Relaxed structures from a DFT study of the aqueous cleavage of the Si-Si bond of SiH2(OH)-SiF3 (a cluster model of silicon) by OH⁻; 3 further explicit waters

They can include metastable forms and fragments. Learned potentials proposed many of the starting structures.

The reactants' complex (3 F, 10 H, 5 O and 2 Si atoms, charge -1, singlet), relaxed in B3LYP-D4 in a continuum of water:
20
pbc="F F F"
O -0.906 0.268 0.835
Si -1.858 -0.249 -0.344
Si -0.533 -1.171 -2.064
F 0.534 -0.151 -2.713
F 0.37 -2.428 -1.612
F -1.353 -1.726 -3.339
O -1.76 2.092 2.584
O 0.877 -1.585 1.756
O 2.943 -0.589 0.04
O 1.301 1.589 0.161
H -1.443 1.413 1.923
H -2.662 0.806 -1.025
H -2.793 -1.35 0.026
H -1.427 2.936 2.243
H 1.651 -1.368 1.196
H 0.197 -0.924 1.468
H 2.393 0.233 -0.017
H 2.904 -0.98 -0.845
H 0.442 1.133 0.4
H 1.122 2.049 -0.673

The products' complex (3 F, 10 H, 5 O and 2 Si atoms, charge -1, singlet), relaxed in B3LYP-D4 in a continuum of water:
20
pbc="F F F"
O 0.151 1.835 0.764
Si 0.336 0.402 1.593
Si 2.807 -0.623 -1.353
F 1.334 -1.207 -1.463
F 3.51 -0.944 -2.748
F 2.701 0.961 -1.274
O -0.828 -0.665 1.351
O -1.953 -0.758 -1
O -0.71 1.508 -1.838
O -2.943 -0.708 2.917
H -0.088 1.763 -0.193
H 1.672 -0.161 1.206
H 0.45 0.846 3.014
H -1.165 0.644 -1.657
H -1.509 -0.768 -0.087
H -1.67 -1.577 -1.432
H -0.013 1.3 -2.477
H 3.564 -1.195 -0.254
H -2.134 -0.667 2.316
H -3.511 0.015 2.614

An intermediate (3 F, 10 H, 5 O and 2 Si atoms, charge -1, singlet), relaxed in B3LYP-D4 in a continuum of water:
20
pbc="F F F"
O 0.009 -1.733 -0.953
Si 1.298 -1.153 -1.822
Si 0.428 -0.902 2.192
F -0.814 0.093 2.765
F 1.613 0.305 2.173
F 0.842 -1.56 3.671
O 1.166 0.448 -2.149
O -2.31 -0.184 -1.182
O 1.005 2.093 -0.042
O -1.652 1.814 0.6
H 0.097 -1.658 0.043
H 1.285 -1.845 -3.126
H 2.534 -1.434 -1.052
H -1.542 -0.798 -1.132
H -3.072 -0.712 -0.9
H -1.935 1.107 -0.03
H 1.135 1.083 -1.377
H 1.418 1.623 0.704
H 0.037 2.066 0.17
H -1.541 1.347 1.447

An intermediate (3 F, 10 H, 5 O and 2 Si atoms, charge -1, singlet), relaxed in B3LYP-D4 in a continuum of water:
20
pbc="F F F"
O 1.389 0.472 0.185
Si -0.004 1.28 0.734
Si 0.044 -0.443 2.629
F 0.042 -2.062 2.273
F 1.256 -0.43 3.75
F -1.26 -0.39 3.639
O 0.083 2.399 -0.622
O 1.046 -2.16 -0.557
O -1.132 -1.506 -2.113
O -0.321 1.041 -3.027
H 1.789 0.899 -0.59
H -1.365 0.749 0.436
H 0.053 2.312 1.809
H 1.248 -1.232 -0.288
H -0.57 3.113 -0.57
H 0.754 -2.581 0.268
H -1.874 -1.373 -1.504
H -0.383 -1.797 -1.535
H -0.614 0.155 -2.719
H -0.181 1.553 -2.197
